Relaxed surfaces of WAs2 (C2/m)

Miller indices refer to the conventional cell with roughly a = 9.1 Å, b = 3.3 Å, c = 7.7 Å, beta = 119.4°. A slab's termination, or an adsorbate's site, needn't be the most stable one. Unless it was free, the lattice is the bulk crystal's, which may come from another functional.

A (20-1) slab (12 As and 6 W atoms), relaxed in r2SCAN:
18
Lattice="3.3498 0 0 1.6749 6.7606 0 0 0 26.4582" pbc="T T F"
As 3.351 0.894 7.3
As 1.674 4.035 7.449
W 3.35 5.869 8.375
W 1.675 1.845 9.192
As 3.351 3.72 9.707
As 1.675 6.671 10.121
As 1.675 1.577 11.876
As 3.349 4.467 12.11
W 1.675 6.363 12.748
W 3.35 2.418 13.71
As 1.675 4.314 14.348
As 1.675 0.443 14.582
As 3.35 2.109 16.337
As 1.673 5.06 16.751
W 1.675 0.175 17.266
W 1.674 2.912 18.083
As 3.35 4.745 19.009
As 3.349 1.126 19.159

A (10-1) slab (16 As and 8 W atoms), relaxed in r2SCAN:
24
Lattice="3.3498 0 0 0 8.5501 0 0 0 28.3338" pbc="T T F"
As 0 2.415 7.466
As 0 5.825 7.745
W 1.675 4.126 8.674
W 1.675 1.344 9.242
As 0 7.849 9.395
As 0 2.985 10.359
As 1.675 5.384 10.938
As 1.675 0.376 11.559
W 0 7.051 12.023
W 0 4.167 12.733
As 1.675 2.221 13.188
As 1.675 5.851 13.839
As 0 8.176 14.495
As 0 3.255 15.146
W 1.675 1.31 15.6
W 1.675 6.976 16.31
As 0 5.101 16.775
As 0 0.092 17.396
As 1.675 2.491 17.975
As 1.675 6.178 18.939
W 0 4.132 19.092
W 0 1.35 19.66
As 1.675 8.202 20.589
As 1.675 3.061 20.868
